Relaxed surfaces of GeSi3Ca4N8 (P-4)

Miller indices refer to the conventional cell with roughly a = 5.3 Å, c = 7.0 Å. A slab's termination, or an adsorbate's site, needn't be the most stable one. Unless it was free, the lattice is the bulk crystal's, which may come from another functional.

A (110) slab (12 Ca, 3 Ge, 24 N and 9 Si atoms), relaxed in r2SCAN with the first 16 atoms held:
48
Lattice="7.0722 0 0 0 7.4548 0 0 0 25.1005" pbc="T T F"
N 4.386 3.338 11.237
N 0.953 7.085 11.293
Ca 1.856 1.864 11.61
Si 5.265 1.864 11.61
Si 1.807 5.591 11.61
Ca 5.217 5.591 11.61
N 0.953 4.097 11.926
N 4.386 0.39 11.982
N 6.119 2.18 13.104
N 2.687 5.964 13.084
Ca 0 0 13.474
Si 3.536 0 13.474
Ge 0 3.727 13.474
Ca 3.536 3.727 13.474
N 6.119 5.275 13.843
N 2.687 1.491 13.863
N 0.579 3.154 7.53
N 4.151 6.857 7.544
Ca 5.53 1.883 7.636
Ca 2.029 5.562 7.625
N 1.076 0.285 8.239
Si 1.472 1.942 8.183
Si 4.986 5.621 8.226
N 4.503 3.994 8.322
N 2.58 2.308 9.409
N 6.128 5.915 9.433
Ca 3.407 0.083 9.676
Ca 6.98 3.771 9.727
Si 3.537 3.723 9.761
Ge 0.014 7.446 9.753
N 6.111 1.537 10.077
N 2.693 5.227 10.102
N 4.394 7.074 14.999
N 0.942 3.338 15.066
Si 1.823 1.849 15.335
Si 5.276 5.595 15.328
Ca 5.125 1.917 15.379
Ca 1.668 5.647 15.367
N 0.917 0.401 15.639
N 4.352 4.154 15.647
N 2.819 2.138 16.752
N 6.252 5.804 16.771
Si 3.224 3.79 16.854
Ge 6.798 0.076 16.959
Ca 0.214 3.721 17.447
Ca 3.725 7.418 17.43
N 2.358 5.008 17.536
N 5.839 1.389 17.6

A (101) slab (12 Ca, 3 Ge, 24 N and 9 Si atoms), relaxed in r2SCAN with the first 18 atoms held:
48
Lattice="5.2713 0 0 0 8.8206 0 0 0 27.617" pbc="T T F"
N 0.833 2.566 11.654
N 3.415 7.044 11.736
Ca 2.636 1.032 12.201
Ca 0 5.583 12.306
N 3.916 3.782 13.212
N 1.306 8.077 13.193
Ge 0 2.52 13.31
Si 2.636 6.93 13.31
N 4.439 0.946 13.828
N 1.857 5.455 13.869
Si 0 8.316 14.343
Si 2.636 3.969 14.391
N 3.966 7.146 14.443
N 1.356 2.786 14.547
Ca 2.636 0.945 15.424
Ca 0 5.355 15.424
N 0.833 8.237 15.881
N 3.415 3.894 15.963
N 3.346 1.332 7.543
Ca 2.919 3.493 7.717
Ca 0.044 0.381 7.99
N 1.361 2.424 9.021
Si 2.671 1.21 9.101
N 4.216 7.199 9.096
Ge 5.253 5.771 9.325
N 4.493 4.179 9.592
N 1.896 8.642 9.794
N 1.626 5.838 10.001
Si 0.051 2.683 10.1
Si 2.746 7.186 10.106
N 3.969 1.595 10.26
Ca 2.666 3.967 11.065
Ca 5.262 8.613 11.183
Ca 2.628 6.646 16.435
Ca 5.265 2.514 16.642
N 1.338 4.874 17.425
Si 2.673 3.756 17.54
Ge 0.088 8.11 17.608
N 4.124 0.677 17.685
N 4.457 6.563 17.918
N 1.865 2.23 18.032
Si 2.573 0.736 18.295
N 4.012 3.952 18.603
Si 0.02 5.193 18.577
N 1.655 8.214 18.664
Ca 2.645 6.082 19.663
Ca 0.279 2.905 19.953
N 0.696 5.066 20.133

A (102) slab (16 Ca, 4 Ge, 32 N and 12 Si atoms), relaxed in r2SCAN with the first 30 atoms held:
64
Lattice="5.2713 0 0 0 12.695 0 0 0 25.8983" pbc="T T F"
Si 0 9.061 10.743
N 4.439 10.601 10.739
Ca 0 2.785 10.848
N 3.415 4.352 10.797
Ca 0 5.91 10.775
Ge 0 12.257 10.775
N 3.916 0.784 11.103
N 1.356 12.097 12.03
Si 2.636 3.721 12.244
Ca 2.636 6.846 12.171
N 0.833 8.475 12.166
Ca 2.636 10.068 12.244
Si 2.636 0.569 12.276
N 1.857 2.143 12.279
N 1.306 4.841 12.515
N 3.966 3.547 13.383
Ca 0 1.532 13.712
Si 0 4.684 13.679
N 4.439 6.223 13.676
Ge 0 7.88 13.712
N 3.415 12.669 13.734
Ca 0 11.102 13.785
N 3.916 9.102 14.039
N 1.356 7.719 14.967
Ca 2.636 2.468 15.108
N 0.833 4.097 15.102
Ca 2.636 5.691 15.18
Si 2.636 8.886 15.213
N 1.857 10.461 15.216
Si 2.636 12.038 15.18
Ca 5.076 10.339 7.709
N 3.795 12.246 7.655
N 3.497 8.792 7.937
N 4.55 2.244 8.029
Ca 5.249 7.282 8.029
Si 4.927 0.614 8.118
Ge 5.214 3.869 8.116
N 4.134 5.255 8.303
N 1.511 3.807 8.943
N 0.874 0.119 9.189
Ca 2.575 1.728 9.172
Ca 2.605 11.101 9.217
Si 2.705 5.022 9.318
Si 2.672 8.116 9.279
N 1.892 6.529 9.403
N 1.24 9.171 9.512
N 3.947 7.931 10.524
N 1.288 0.45 15.406
N 3.895 11.881 16.381
N 4.449 1.823 16.537
Ca 5.119 9.829 16.487
Si 0.028 0.258 16.665
Ge 0.035 3.428 16.668
N 3.32 8.308 16.743
N 4.04 4.692 17.213
Si 1.896 7.719 17.432
N 1.554 3.207 17.752
Si 2.471 4.571 17.758
N 1.81 6.097 17.871
Ca 2.608 1.123 17.96
Ca 2.296 10.643 18.035
N 0.862 12.33 18.019
Ca 4.672 6.795 18.109
N 0.847 8.706 18.198

A (001) slab (16 Ca, 4 Ge, 32 N and 12 Si atoms), relaxed in r2SCAN with the first 28 atoms held:
64
Lattice="5.2713 0 0 0 10.5426 0 0 0 29.1643" pbc="T T F"
Ca 2.636 0 11.774
Si 0 2.636 11.822
Ca 2.636 5.271 11.774
Si 0 7.907 11.822
N 0.833 1.356 12.677
N 4.439 3.916 12.677
N 0.833 6.627 12.677
N 4.439 9.187 12.677
Ge 0 0 13.629
Ca 2.636 2.636 13.629
Ge 0 5.271 13.629
Ca 2.636 7.907 13.629
N 3.916 0.833 14.582
N 1.356 4.439 14.582
N 3.916 6.104 14.582
N 1.356 9.71 14.582
Si 2.636 0 15.437
Si 2.636 5.271 15.437
Ca 0 2.636 15.485
Ca 0 7.907 15.485
N 1.857 1.306 16.316
N 3.415 3.966 16.316
N 1.857 6.577 16.316
N 3.415 9.237 16.316
Ca 0 0 17.165
Si 2.636 2.636 17.165
Ca 0 5.271 17.165
Si 2.636 7.907 17.165
N 4.524 0.688 7.806
N 4.524 5.959 7.806
Ca 0.017 2.706 8.129
Ca 0.017 7.978 8.129
Si 3.128 0.219 8.509
Si 3.128 5.49 8.509
N 1.952 1.273 9.177
N 3.326 3.937 9.177
N 1.952 6.545 9.177
N 3.326 9.208 9.177
Ca 0.115 0.084 10.073
Si 2.628 2.628 10.072
Ca 0.115 5.355 10.073
Si 2.628 7.899 10.072
N 1.283 3.384 10.901
N 1.283 8.655 10.901
N 3.928 1.869 10.987
N 3.928 7.14 10.987
N 1.276 3.405 17.974
N 1.276 8.676 17.974
N 3.942 1.883 18.06
N 3.942 7.154 18.06
Si 5.27 2.645 18.903
Ca 2.71 5.208 18.887
Si 5.27 7.916 18.903
Ca 2.71 10.479 18.887
N 0.792 1.389 19.786
N 4.506 3.946 19.799
N 0.792 6.66 19.786
N 4.506 9.218 19.799
Ge 0.452 5.062 20.611
Ge 0.452 10.333 20.611
Ca 2.69 2.554 20.902
Ca 2.69 7.825 20.902
N 1.989 4.613 21.293
N 1.989 9.885 21.293
